Relaxed structures from a DFT study of these cases:
- a 2-atom Ru cluster on Rh(111)
- a single Ru adatom on Rh(111)
- a 3-atom Ru cluster on Rh(111)
- a 4-atom Ru cluster on Rh(111)
- a 5-atom Ru cluster on Rh(111)
- a 6-atom Ru cluster on Rh(111)

They can include metastable forms and reference structures, such as a clean host or a free molecule. Learned potentials proposed many of the starting structures, and made any amorphous part.

A slab (Rh64Ru3, net moment 0.8 μB), relaxed in RPBE with the first 32 atoms held:
67
Lattice="10.9002 0 0 5.4501 9.4399 0 0 0 25.5347" pbc="T T F"
Rh 1.362 0.787 2.035
Rh 4.088 0.787 2.035
Rh 6.812 0.787 2.035
Rh 9.538 0.787 2.035
Rh 2.725 3.147 2.035
Rh 5.45 3.147 2.035
Rh 8.175 3.147 2.035
Rh 10.9 3.147 2.035
Rh 4.088 5.506 2.035
Rh 6.812 5.506 2.035
Rh 9.538 5.506 2.035
Rh 12.262 5.506 2.035
Rh 5.45 7.866 2.035
Rh 8.175 7.866 2.035
Rh 10.9 7.866 2.035
Rh 13.625 7.866 2.035
Rh 2.725 1.573 4.259
Rh 5.45 1.573 4.259
Rh 8.175 1.573 4.259
Rh 10.9 1.573 4.259
Rh 4.088 3.933 4.259
Rh 6.812 3.933 4.259
Rh 9.538 3.933 4.259
Rh 12.262 3.933 4.259
Rh 5.45 6.293 4.259
Rh 8.175 6.293 4.259
Rh 10.9 6.293 4.259
Rh 13.625 6.293 4.259
Rh 6.812 8.653 4.259
Rh 9.538 8.653 4.259
Rh 12.262 8.653 4.259
Rh 14.988 8.653 4.259
Rh 5.457 0.006 6.442
Rh 8.168 0.006 6.441
Rh 1.363 2.349 6.441
Rh 4.092 2.35 6.436
Rh 6.813 2.365 6.449
Rh 9.534 2.35 6.436
Rh 2.732 4.723 6.439
Rh 5.449 4.717 6.449
Rh 8.176 4.717 6.449
Rh 10.893 4.723 6.439
Rh 4.096 7.071 6.446
Rh 9.529 7.071 6.446
Rh 12.263 7.082 6.438
Rh 5.455 9.428 6.449
Rh 8.171 9.428 6.449
Rh 6.813 7.079 6.468
Rh 1.363 0.788 8.647
Rh 4.095 0.801 8.632
Rh 9.531 0.801 8.632
Rh 2.705 3.146 8.629
Rh 10.921 3.146 8.629
Rh 12.263 5.514 8.627
Rh 10.929 7.879 8.636
Rh 13.596 7.879 8.636
Rh 6.813 0.805 8.664
Rh 5.336 3.15 8.714
Rh 8.289 3.151 8.714
Rh 6.813 5.401 8.673
Rh 4.051 5.519 8.654
Rh 9.574 5.519 8.654
Rh 5.334 7.935 8.706
Rh 8.291 7.935 8.706
Ru 6.812 7.076 10.446
Ru 6.812 3.711 10.586
Ru 6.808 5.45 12.025

A slab (Rh64Ru4), relaxed in PBEsol with the first 32 atoms held:
68
Lattice="10.692 0 0 5.346 9.2596 0 0 0 25.047" pbc="T T F"
Rh 1.336 0.772 1.996
Rh 4.01 0.772 1.996
Rh 6.682 0.772 1.996
Rh 9.356 0.772 1.996
Rh 2.673 3.087 1.996
Rh 5.346 3.087 1.996
Rh 8.019 3.087 1.996
Rh 10.692 3.087 1.996
Rh 4.01 5.401 1.996
Rh 6.682 5.401 1.996
Rh 9.356 5.401 1.996
Rh 12.028 5.401 1.996
Rh 5.346 7.716 1.996
Rh 8.019 7.716 1.996
Rh 10.692 7.716 1.996
Rh 13.365 7.716 1.996
Rh 2.673 1.543 4.178
Rh 5.346 1.543 4.178
Rh 8.019 1.543 4.178
Rh 10.692 1.543 4.178
Rh 4.01 3.858 4.178
Rh 6.682 3.858 4.178
Rh 9.356 3.858 4.178
Rh 12.028 3.858 4.178
Rh 5.346 6.173 4.178
Rh 8.019 6.173 4.178
Rh 10.692 6.173 4.178
Rh 13.365 6.173 4.178
Rh 6.682 8.488 4.178
Rh 9.356 8.488 4.178
Rh 12.028 8.488 4.178
Rh 14.702 8.488 4.178
Rh 2.675 -0.001 6.329
Rh 5.346 0.003 6.346
Rh 8.014 0.001 6.339
Rh 10.684 0.002 6.34
Rh 4.004 2.309 6.312
Rh 6.691 2.307 6.316
Rh 9.348 2.319 6.349
Rh 12.023 2.321 6.339
Rh 5.347 4.63 6.28
Rh 8.03 4.627 6.316
Rh 10.689 4.635 6.338
Rh 13.362 4.63 6.349
Rh 9.353 6.944 6.346
Rh 12.028 6.946 6.337
Rh 14.701 6.948 6.349
Rh 6.685 6.953 6.312
Rh 5.313 3.099 8.377
Rh 6.656 5.425 8.377
Rh 1.34 0.77 8.48
Rh 3.995 0.766 8.5
Rh 9.367 0.756 8.494
Rh 8.062 3.063 8.529
Rh 10.712 3.085 8.492
Rh 3.96 5.431 8.538
Rh 12 5.409 8.495
Rh 8.018 7.733 8.5
Rh 10.687 7.72 8.49
Rh 13.344 7.739 8.497
Rh 6.676 0.773 8.557
Rh 2.667 3.086 8.572
Rh 9.352 5.408 8.557
Rh 5.344 7.723 8.572
Ru 6.413 2.643 10.515
Ru 4.416 3.797 10.548
Ru 7.599 4.698 10.516
Ru 5.602 5.852 10.548

A slab (Rh64Ru4), relaxed in PBEsol with the first 32 atoms held:
68
Lattice="10.692 0 0 5.346 9.2596 0 0 0 25.047" pbc="T T F"
Rh 1.336 0.772 1.996
Rh 4.01 0.772 1.996
Rh 6.682 0.772 1.996
Rh 9.356 0.772 1.996
Rh 2.673 3.087 1.996
Rh 5.346 3.087 1.996
Rh 8.019 3.087 1.996
Rh 10.692 3.087 1.996
Rh 4.01 5.401 1.996
Rh 6.682 5.401 1.996
Rh 9.356 5.401 1.996
Rh 12.028 5.401 1.996
Rh 5.346 7.716 1.996
Rh 8.019 7.716 1.996
Rh 10.692 7.716 1.996
Rh 13.365 7.716 1.996
Rh 2.673 1.543 4.178
Rh 5.346 1.543 4.178
Rh 8.019 1.543 4.178
Rh 10.692 1.543 4.178
Rh 4.01 3.858 4.178
Rh 6.682 3.858 4.178
Rh 9.356 3.858 4.178
Rh 12.028 3.858 4.178
Rh 5.346 6.173 4.178
Rh 8.019 6.173 4.178
Rh 10.692 6.173 4.178
Rh 13.365 6.173 4.178
Rh 6.682 8.488 4.178
Rh 9.356 8.488 4.178
Rh 12.028 8.488 4.178
Rh 14.702 8.488 4.178
Rh 0.001 0 6.337
Rh 2.683 0.007 6.345
Rh 5.346 0.016 6.331
Rh 8.01 0.007 6.345
Rh 1.348 2.32 6.345
Rh 4.005 2.312 6.311
Rh 6.687 2.312 6.311
Rh 9.345 2.32 6.345
Rh 2.687 4.622 6.33
Rh 5.346 4.635 6.311
Rh 8.005 4.622 6.331
Rh 10.692 4.63 6.327
Rh 4.011 6.933 6.345
Rh 6.681 6.933 6.345
Rh 9.356 6.944 6.327
Rh 12.029 6.945 6.327
Rh 5.346 3.086 8.388
Rh 3.995 0.705 8.54
Rh 6.699 0.705 8.538
Rh 1.33 0.768 8.499
Rh 9.364 0.767 8.499
Rh 2.608 3.108 8.54
Rh 8.085 3.107 8.54
Rh 10.692 3.086 8.487
Rh 3.96 5.448 8.538
Rh 6.733 5.448 8.54
Rh 9.364 5.406 8.48
Rh 12.02 5.407 8.48
Rh 5.347 7.726 8.499
Rh 8.019 7.717 8.487
Rh 10.693 7.707 8.48
Rh 13.366 7.717 8.488
Ru 4.037 2.331 10.39
Ru 6.655 2.33 10.389
Ru 5.345 4.599 10.389
Ru 5.344 3.087 12.2

A slab (Rh64Ru4, net moment 1.9 μB), relaxed in r2SCAN+rVV10 with the first 32 atoms held:
68
Lattice="10.7147 0 0 5.3573 9.2792 0 0 0 25.1" pbc="T T F"
Rh 1.339 0.774 2
Rh 4.019 0.774 2
Rh 6.696 0.774 2
Rh 9.376 0.774 2
Rh 2.679 3.093 2
Rh 5.357 3.093 2
Rh 8.036 3.093 2
Rh 10.715 3.093 2
Rh 4.019 5.412 2
Rh 6.696 5.412 2
Rh 9.376 5.412 2
Rh 12.054 5.412 2
Rh 5.357 7.732 2
Rh 8.036 7.732 2
Rh 10.715 7.732 2
Rh 13.393 7.732 2
Rh 2.679 1.546 4.187
Rh 5.357 1.546 4.187
Rh 8.036 1.546 4.187
Rh 10.715 1.546 4.187
Rh 4.019 3.866 4.187
Rh 6.696 3.866 4.187
Rh 9.376 3.866 4.187
Rh 12.054 3.866 4.187
Rh 5.357 6.186 4.187
Rh 8.036 6.186 4.187
Rh 10.715 6.186 4.187
Rh 13.393 6.186 4.187
Rh 6.696 8.506 4.187
Rh 9.376 8.506 4.187
Rh 12.054 8.506 4.187
Rh 14.733 8.506 4.187
Rh 4.01 2.314 6.325
Rh 6.703 2.313 6.332
Rh 5.356 4.64 6.291
Rh 8.045 4.637 6.332
Rh 6.697 6.968 6.325
Rh 8.037 9.278 6.348
Rh 5.355 0.005 6.362
Rh 8.031 0.001 6.353
Rh 10.706 0.005 6.355
Rh 9.37 2.323 6.364
Rh 12.045 2.324 6.355
Rh 10.711 4.643 6.353
Rh 13.389 4.639 6.364
Rh 9.37 6.959 6.362
Rh 12.052 6.961 6.355
Rh 14.731 6.963 6.364
Rh 5.326 3.108 8.41
Rh 6.668 5.433 8.41
Rh 1.34 0.772 8.509
Rh 4.001 0.771 8.522
Rh 9.383 0.758 8.519
Rh 10.732 3.093 8.519
Rh 12.024 5.42 8.523
Rh 8.03 7.748 8.522
Rh 10.706 7.738 8.519
Rh 13.372 7.755 8.523
Rh 6.688 0.772 8.576
Rh 2.666 3.092 8.591
Rh 8.076 3.07 8.552
Rh 3.966 5.443 8.554
Rh 9.372 5.421 8.575
Rh 5.352 7.744 8.591
Ru 6.43 2.644 10.56
Ru 4.405 3.816 10.586
Ru 7.621 4.708 10.56
Ru 5.594 5.876 10.586

A slab (Rh64Ru4, net moment 0.1 μB), relaxed in RPBE with the first 32 atoms held:
68
Lattice="10.9002 0 0 5.4501 9.4399 0 0 0 25.5347" pbc="T T F"
Rh 1.362 0.787 2.035
Rh 4.088 0.787 2.035
Rh 6.812 0.787 2.035
Rh 9.538 0.787 2.035
Rh 2.725 3.147 2.035
Rh 5.45 3.147 2.035
Rh 8.175 3.147 2.035
Rh 10.9 3.147 2.035
Rh 4.088 5.506 2.035
Rh 6.812 5.506 2.035
Rh 9.538 5.506 2.035
Rh 12.262 5.506 2.035
Rh 5.45 7.866 2.035
Rh 8.175 7.866 2.035
Rh 10.9 7.866 2.035
Rh 13.625 7.866 2.035
Rh 2.725 1.573 4.259
Rh 5.45 1.573 4.259
Rh 8.175 1.573 4.259
Rh 10.9 1.573 4.259
Rh 4.088 3.933 4.259
Rh 6.812 3.933 4.259
Rh 9.538 3.933 4.259
Rh 12.262 3.933 4.259
Rh 5.45 6.293 4.259
Rh 8.175 6.293 4.259
Rh 10.9 6.293 4.259
Rh 13.625 6.293 4.259
Rh 6.812 8.653 4.259
Rh 9.538 8.653 4.259
Rh 12.262 8.653 4.259
Rh 14.988 8.653 4.259
Rh 2.726 -0.001 6.444
Rh 4.083 2.357 6.431
Rh 6.818 2.353 6.437
Rh 5.451 4.719 6.399
Rh 8.183 4.718 6.437
Rh 6.813 7.085 6.431
Rh 5.449 0.004 6.462
Rh 8.17 0.001 6.455
Rh 10.89 0.003 6.456
Rh 9.527 2.366 6.469
Rh 12.255 2.366 6.456
Rh 10.897 4.724 6.455
Rh 13.624 4.72 6.469
Rh 9.534 7.078 6.462
Rh 12.262 7.08 6.453
Rh 14.987 7.081 6.469
Rh 1.366 0.784 8.641
Rh 5.414 3.16 8.553
Rh 6.783 5.531 8.553
Rh 4.069 0.779 8.653
Rh 6.804 0.788 8.72
Rh 9.548 0.77 8.65
Rh 2.716 3.145 8.736
Rh 8.214 3.124 8.702
Rh 10.92 3.146 8.651
Rh 4.036 5.536 8.711
Rh 9.532 5.513 8.719
Rh 12.231 5.515 8.655
Rh 5.447 7.875 8.736
Rh 8.172 7.886 8.652
Rh 10.893 7.87 8.65
Rh 13.602 7.89 8.655
Ru 6.535 2.705 10.738
Ru 7.737 4.787 10.738
Ru 4.507 3.875 10.769
Ru 5.71 5.958 10.769

A slab (Rh64Ru4, net moment 7.8 μB), relaxed in r2SCAN+rVV10 with the first 32 atoms held:
68
Lattice="10.7147 0 0 5.3573 9.2792 0 0 0 25.1" pbc="T T F"
Rh 1.339 0.774 2
Rh 4.019 0.774 2
Rh 6.696 0.774 2
Rh 9.376 0.774 2
Rh 2.679 3.093 2
Rh 5.357 3.093 2
Rh 8.036 3.093 2
Rh 10.715 3.093 2
Rh 4.019 5.412 2
Rh 6.696 5.412 2
Rh 9.376 5.412 2
Rh 12.054 5.412 2
Rh 5.357 7.732 2
Rh 8.036 7.732 2
Rh 10.715 7.732 2
Rh 13.393 7.732 2
Rh 2.679 1.546 4.187
Rh 5.357 1.546 4.187
Rh 8.036 1.546 4.187
Rh 10.715 1.546 4.187
Rh 4.019 3.866 4.187
Rh 6.696 3.866 4.187
Rh 9.376 3.866 4.187
Rh 12.054 3.866 4.187
Rh 5.357 6.186 4.187
Rh 8.036 6.186 4.187
Rh 10.715 6.186 4.187
Rh 13.393 6.186 4.187
Rh 6.696 8.506 4.187
Rh 9.376 8.506 4.187
Rh 12.054 8.506 4.187
Rh 14.733 8.506 4.187
Rh 5.357 0.013 6.345
Rh 4.011 2.316 6.323
Rh 6.703 2.316 6.323
Rh 2.69 4.633 6.345
Rh 5.357 4.647 6.323
Rh 8.025 4.633 6.345
Rh 10.715 4.641 6.346
Rh 9.377 6.958 6.346
Rh 12.053 6.958 6.346
Rh 0 0 6.358
Rh 2.684 0.003 6.359
Rh 8.031 0.003 6.359
Rh 1.344 2.323 6.359
Rh 9.37 2.323 6.359
Rh 4.018 6.953 6.359
Rh 6.697 6.953 6.359
Rh 5.357 3.093 8.394
Rh 1.333 0.769 8.526
Rh 9.382 0.769 8.526
Rh 10.715 3.092 8.512
Rh 9.379 5.415 8.508
Rh 12.051 5.415 8.508
Rh 5.357 7.74 8.526
Rh 8.035 7.733 8.512
Rh 10.715 7.729 8.508
Rh 13.394 7.733 8.512
Rh 4.006 0.715 8.563
Rh 6.708 0.715 8.562
Rh 2.623 3.112 8.562
Rh 8.092 3.112 8.562
Rh 3.974 5.452 8.562
Rh 6.741 5.452 8.562
Ru 4.051 2.339 10.455
Ru 6.664 2.338 10.455
Ru 5.357 4.602 10.455
Ru 5.357 3.093 12.304

A slab (Rh64Ru4, net moment 2 μB), relaxed in RPBE with the first 32 atoms held:
68
Lattice="10.9002 0 0 5.4501 9.4399 0 0 0 25.5347" pbc="T T F"
Rh 1.362 0.787 2.035
Rh 4.088 0.787 2.035
Rh 6.812 0.787 2.035
Rh 9.538 0.787 2.035
Rh 2.725 3.147 2.035
Rh 5.45 3.147 2.035
Rh 8.175 3.147 2.035
Rh 10.9 3.147 2.035
Rh 4.088 5.506 2.035
Rh 6.812 5.506 2.035
Rh 9.538 5.506 2.035
Rh 12.262 5.506 2.035
Rh 5.45 7.866 2.035
Rh 8.175 7.866 2.035
Rh 10.9 7.866 2.035
Rh 13.625 7.866 2.035
Rh 2.725 1.573 4.259
Rh 5.45 1.573 4.259
Rh 8.175 1.573 4.259
Rh 10.9 1.573 4.259
Rh 4.088 3.933 4.259
Rh 6.812 3.933 4.259
Rh 9.538 3.933 4.259
Rh 12.262 3.933 4.259
Rh 5.45 6.293 4.259
Rh 8.175 6.293 4.259
Rh 10.9 6.293 4.259
Rh 13.625 6.293 4.259
Rh 6.812 8.653 4.259
Rh 9.538 8.653 4.259
Rh 12.262 8.653 4.259
Rh 14.988 8.653 4.259
Rh 5.45 0.018 6.449
Rh 4.084 2.358 6.43
Rh 6.816 2.358 6.429
Rh 2.741 4.711 6.448
Rh 5.45 4.724 6.43
Rh 8.159 4.711 6.448
Rh 10.9 4.72 6.445
Rh 9.538 7.079 6.445
Rh 12.262 7.079 6.445
Rh 0 0 6.454
Rh 2.737 0.008 6.465
Rh 8.164 0.008 6.465
Rh 1.375 2.366 6.465
Rh 9.525 2.366 6.465
Rh 4.089 7.066 6.465
Rh 6.811 7.066 6.465
Rh 5.45 3.146 8.551
Rh 10.9 3.146 8.649
Rh 9.546 5.511 8.64
Rh 12.255 5.511 8.64
Rh 8.175 7.867 8.649
Rh 10.9 7.857 8.64
Rh 13.626 7.867 8.648
Rh 4.07 0.718 8.709
Rh 6.83 0.718 8.709
Rh 1.354 0.782 8.659
Rh 9.546 0.782 8.658
Rh 2.657 3.166 8.709
Rh 8.243 3.166 8.709
Rh 4.037 5.555 8.709
Rh 6.864 5.556 8.709
Rh 5.45 7.876 8.658
Ru 4.12 2.378 10.585
Ru 6.781 2.379 10.585
Ru 5.45 4.683 10.585
Ru 5.449 3.147 12.425

A slab (Rh64Ru5), relaxed in PBEsol with the first 32 atoms held:
69
Lattice="10.692 0 0 5.346 9.2596 0 0 0 25.047" pbc="T T F"
Rh 1.336 0.772 1.996
Rh 4.01 0.772 1.996
Rh 6.682 0.772 1.996
Rh 9.356 0.772 1.996
Rh 2.673 3.087 1.996
Rh 5.346 3.087 1.996
Rh 8.019 3.087 1.996
Rh 10.692 3.087 1.996
Rh 4.01 5.401 1.996
Rh 6.682 5.401 1.996
Rh 9.356 5.401 1.996
Rh 12.028 5.401 1.996
Rh 5.346 7.716 1.996
Rh 8.019 7.716 1.996
Rh 10.692 7.716 1.996
Rh 13.365 7.716 1.996
Rh 2.673 1.543 4.178
Rh 5.346 1.543 4.178
Rh 8.019 1.543 4.178
Rh 10.692 1.543 4.178
Rh 4.01 3.858 4.178
Rh 6.682 3.858 4.178
Rh 9.356 3.858 4.178
Rh 12.028 3.858 4.178
Rh 5.346 6.173 4.178
Rh 8.019 6.173 4.178
Rh 10.692 6.173 4.178
Rh 13.365 6.173 4.178
Rh 6.682 8.488 4.178
Rh 9.356 8.488 4.178
Rh 12.028 8.488 4.178
Rh 14.702 8.488 4.178
Rh 0.002 -0.001 6.325
Rh 2.671 0.002 6.326
Rh 8.025 0.005 6.34
Rh 4.011 2.307 6.334
Rh 6.69 2.317 6.34
Rh 9.357 2.316 6.345
Rh 12.022 2.31 6.332
Rh 2.674 4.63 6.327
Rh 5.352 4.627 6.333
Rh 8.02 4.632 6.325
Rh 10.685 4.627 6.332
Rh 6.677 6.941 6.324
Rh 9.356 6.941 6.326
Rh 12.022 6.949 6.334
Rh 14.702 6.951 6.332
Rh 10.687 9.256 6.352
Rh 8.02 7.717 8.414
Rh 1.329 0.843 8.501
Rh 6.703 0.783 8.5
Rh 2.68 3.101 8.488
Rh 5.342 3.072 8.496
Rh 10.706 3.095 8.499
Rh 3.993 5.392 8.482
Rh 6.632 5.355 8.516
Rh 9.414 5.359 8.501
Rh 12.045 5.4 8.488
Rh 5.281 7.696 8.516
Rh 13.35 7.72 8.496
Rh 4.059 0.806 8.57
Rh 9.352 0.776 8.571
Rh 8.021 3.081 8.571
Rh 10.746 7.742 8.57
Ru 8.05 4.864 10.523
Ru 6.763 6.991 10.461
Ru 9.268 6.98 10.46
Ru 5.565 9.168 10.523
Ru 8.006 9.166 10.46

A slab (Rh64Ru5, net moment 1.2 μB), relaxed in PBEsol with the first 32 atoms held:
69
Lattice="10.692 0 0 5.346 9.2596 0 0 0 25.047" pbc="T T F"
Rh 1.336 0.772 1.996
Rh 4.01 0.772 1.996
Rh 6.682 0.772 1.996
Rh 9.356 0.772 1.996
Rh 2.673 3.087 1.996
Rh 5.346 3.087 1.996
Rh 8.019 3.087 1.996
Rh 10.692 3.087 1.996
Rh 4.01 5.401 1.996
Rh 6.682 5.401 1.996
Rh 9.356 5.401 1.996
Rh 12.028 5.401 1.996
Rh 5.346 7.716 1.996
Rh 8.019 7.716 1.996
Rh 10.692 7.716 1.996
Rh 13.365 7.716 1.996
Rh 2.673 1.543 4.178
Rh 5.346 1.543 4.178
Rh 8.019 1.543 4.178
Rh 10.692 1.543 4.178
Rh 4.01 3.858 4.178
Rh 6.682 3.858 4.178
Rh 9.356 3.858 4.178
Rh 12.028 3.858 4.178
Rh 5.346 6.173 4.178
Rh 8.019 6.173 4.178
Rh 10.692 6.173 4.178
Rh 13.365 6.173 4.178
Rh 6.682 8.488 4.178
Rh 9.356 8.488 4.178
Rh 12.028 8.488 4.178
Rh 14.702 8.488 4.178
Rh 2.673 0.002 6.287
Rh 8.02 0.005 6.327
Rh 4.013 2.327 6.318
Rh 12.026 2.327 6.318
Rh 2.673 4.622 6.348
Rh 5.346 4.629 6.336
Rh 8.02 4.629 6.34
Rh 10.693 4.629 6.337
Rh 4.007 6.933 6.331
Rh 12.033 6.933 6.331
Rh 10.704 9.251 6.314
Rh 16.028 9.251 6.314
Rh 6.678 2.315 6.35
Rh 9.362 2.315 6.35
Rh 6.679 6.942 6.352
Rh 9.361 6.942 6.352
Rh 1.312 0.744 8.372
Rh 4.035 0.745 8.37
Rh 6.701 0.762 8.497
Rh 9.338 0.761 8.497
Rh 2.675 3.127 8.522
Rh 8.021 3.082 8.493
Rh 4.018 5.428 8.491
Rh 6.679 5.376 8.497
Rh 9.361 5.376 8.499
Rh 12.022 5.428 8.492
Rh 8.02 7.694 8.533
Rh 13.366 7.724 8.478
Rh 5.358 3.091 8.585
Rh 10.685 3.09 8.585
Rh 5.354 7.711 8.592
Rh 10.686 7.711 8.595
Ru 1.488 1.974 10.503
Ru 3.867 1.974 10.503
Ru 6.831 8.824 10.547
Ru 9.217 8.823 10.543
Ru 2.677 0.796 12.327

A slab (Rh64Ru5, net moment 4.7 μB), relaxed in r2SCAN+rVV10 with the first 32 atoms held:
69
Lattice="10.7147 0 0 5.3573 9.2792 0 0 0 25.1" pbc="T T F"
Rh 1.339 0.774 2
Rh 4.019 0.774 2
Rh 6.696 0.774 2
Rh 9.376 0.774 2
Rh 2.679 3.093 2
Rh 5.357 3.093 2
Rh 8.036 3.093 2
Rh 10.715 3.093 2
Rh 4.019 5.412 2
Rh 6.696 5.412 2
Rh 9.376 5.412 2
Rh 12.054 5.412 2
Rh 5.357 7.732 2
Rh 8.036 7.732 2
Rh 10.715 7.732 2
Rh 13.393 7.732 2
Rh 2.679 1.546 4.187
Rh 5.357 1.546 4.187
Rh 8.036 1.546 4.187
Rh 10.715 1.546 4.187
Rh 4.019 3.866 4.187
Rh 6.696 3.866 4.187
Rh 9.376 3.866 4.187
Rh 12.054 3.866 4.187
Rh 5.357 6.186 4.187
Rh 8.036 6.186 4.187
Rh 10.715 6.186 4.187
Rh 13.393 6.186 4.187
Rh 6.696 8.506 4.187
Rh 9.376 8.506 4.187
Rh 12.054 8.506 4.187
Rh 14.733 8.506 4.187
Rh 0.001 0 6.345
Rh 2.676 0.004 6.331
Rh 12.046 2.316 6.347
Rh 5.363 4.638 6.349
Rh 8.036 4.64 6.345
Rh 10.708 4.634 6.347
Rh 6.695 6.958 6.34
Rh 9.377 6.955 6.331
Rh 14.734 6.965 6.349
Rh 8.042 0.003 6.354
Rh 4.019 2.314 6.35
Rh 6.702 2.323 6.354
Rh 9.379 2.322 6.355
Rh 2.68 4.64 6.352
Rh 12.05 6.963 6.35
Rh 10.709 9.276 6.362
Rh 8.051 7.741 8.435
Rh 1.343 0.835 8.535
Rh 6.708 0.779 8.525
Rh 2.683 3.106 8.517
Rh 5.348 3.08 8.523
Rh 10.723 3.098 8.525
Rh 3.994 5.399 8.512
Rh 6.641 5.38 8.538
Rh 9.43 5.384 8.534
Rh 12.068 5.41 8.517
Rh 5.301 7.7 8.539
Rh 13.378 7.731 8.523
Rh 4.059 0.803 8.572
Rh 9.353 0.786 8.589
Rh 8.036 3.066 8.589
Rh 10.761 7.753 8.572
Ru 8.027 4.785 10.516
Ru 6.796 7.016 10.527
Ru 9.307 6.965 10.536
Ru 5.479 9.198 10.517
Ru 8.007 9.217 10.537

A slab (Rh64Ru5), relaxed in RPBE with the first 32 atoms held:
69
Lattice="10.9002 0 0 5.4501 9.4399 0 0 0 25.5347" pbc="T T F"
Rh 1.362 0.787 2.035
Rh 4.088 0.787 2.035
Rh 6.812 0.787 2.035
Rh 9.538 0.787 2.035
Rh 2.725 3.147 2.035
Rh 5.45 3.147 2.035
Rh 8.175 3.147 2.035
Rh 10.9 3.147 2.035
Rh 4.088 5.506 2.035
Rh 6.812 5.506 2.035
Rh 9.538 5.506 2.035
Rh 12.262 5.506 2.035
Rh 5.45 7.866 2.035
Rh 8.175 7.866 2.035
Rh 10.9 7.866 2.035
Rh 13.625 7.866 2.035
Rh 2.725 1.573 4.259
Rh 5.45 1.573 4.259
Rh 8.175 1.573 4.259
Rh 10.9 1.573 4.259
Rh 4.088 3.933 4.259
Rh 6.812 3.933 4.259
Rh 9.538 3.933 4.259
Rh 12.262 3.933 4.259
Rh 5.45 6.293 4.259
Rh 8.175 6.293 4.259
Rh 10.9 6.293 4.259
Rh 13.625 6.293 4.259
Rh 6.812 8.653 4.259
Rh 9.538 8.653 4.259
Rh 12.262 8.653 4.259
Rh 14.988 8.653 4.259
Rh 2.721 0 6.446
Rh 12.256 2.354 6.449
Rh 2.726 4.721 6.445
Rh 8.175 4.722 6.445
Rh 10.892 4.717 6.449
Rh 6.808 7.077 6.446
Rh 9.536 7.076 6.446
Rh 5.452 9.438 6.445
Rh 8.181 0.004 6.455
Rh 4.089 2.352 6.451
Rh 6.819 2.362 6.455
Rh 9.538 2.36 6.459
Rh 5.458 4.719 6.453
Rh 4.091 7.087 6.453
Rh 12.257 7.085 6.451
Rh 10.893 9.435 6.468
Rh 2.731 3.162 8.646
Rh 4.069 5.496 8.641
Rh 12.279 5.504 8.646
Rh 8.176 7.867 8.588
Rh 4.136 0.821 8.731
Rh 6.829 0.796 8.657
Rh 9.53 0.792 8.729
Rh 1.351 0.86 8.671
Rh 5.444 3.131 8.655
Rh 8.176 3.137 8.729
Rh 10.912 3.154 8.655
Rh 6.765 5.457 8.693
Rh 9.595 5.46 8.671
Rh 5.383 7.85 8.693
Rh 10.954 7.891 8.731
Rh 13.609 7.869 8.654
Ru 8.201 4.971 10.745
Ru 6.901 7.131 10.671
Ru 9.444 7.103 10.671
Ru 5.681 9.336 10.745
Ru 8.149 9.347 10.671

A slab (Rh64Ru5, net moment 5.9 μB), relaxed in r2SCAN+rVV10 with the first 32 atoms held:
69
Lattice="10.7147 0 0 5.3573 9.2792 0 0 0 25.1" pbc="T T F"
Rh 1.339 0.774 2
Rh 4.019 0.774 2
Rh 6.696 0.774 2
Rh 9.376 0.774 2
Rh 2.679 3.093 2
Rh 5.357 3.093 2
Rh 8.036 3.093 2
Rh 10.715 3.093 2
Rh 4.019 5.412 2
Rh 6.696 5.412 2
Rh 9.376 5.412 2
Rh 12.054 5.412 2
Rh 5.357 7.732 2
Rh 8.036 7.732 2
Rh 10.715 7.732 2
Rh 13.393 7.732 2
Rh 2.679 1.546 4.187
Rh 5.357 1.546 4.187
Rh 8.036 1.546 4.187
Rh 10.715 1.546 4.187
Rh 4.019 3.866 4.187
Rh 6.696 3.866 4.187
Rh 9.376 3.866 4.187
Rh 12.054 3.866 4.187
Rh 5.357 6.186 4.187
Rh 8.036 6.186 4.187
Rh 10.715 6.186 4.187
Rh 13.393 6.186 4.187
Rh 6.696 8.506 4.187
Rh 9.376 8.506 4.187
Rh 12.054 8.506 4.187
Rh 14.733 8.506 4.187
Rh 2.679 0.001 6.302
Rh 8.036 0.004 6.347
Rh 4.021 2.331 6.331
Rh 12.051 2.331 6.332
Rh 4.013 6.948 6.347
Rh 12.059 6.948 6.347
Rh 10.728 9.269 6.327
Rh 16.059 9.269 6.328
Rh 6.691 2.318 6.366
Rh 9.381 2.318 6.366
Rh 2.679 4.635 6.368
Rh 5.357 4.64 6.351
Rh 8.036 4.637 6.358
Rh 10.715 4.64 6.351
Rh 6.693 6.956 6.367
Rh 9.379 6.956 6.367
Rh 1.31 0.745 8.4
Rh 4.047 0.745 8.399
Rh 6.713 0.762 8.524
Rh 9.359 0.762 8.523
Rh 2.679 3.135 8.54
Rh 8.036 3.088 8.521
Rh 4.026 5.436 8.52
Rh 6.692 5.387 8.527
Rh 9.38 5.387 8.526
Rh 12.045 5.436 8.52
Rh 13.393 7.738 8.509
Rh 5.368 3.097 8.602
Rh 10.705 3.097 8.602
Rh 5.36 7.723 8.613
Rh 8.036 7.705 8.556
Rh 10.712 7.723 8.614
Ru 1.488 1.987 10.537
Ru 3.873 1.987 10.535
Ru 6.844 8.835 10.577
Ru 9.233 8.835 10.575
Ru 2.681 0.803 12.377
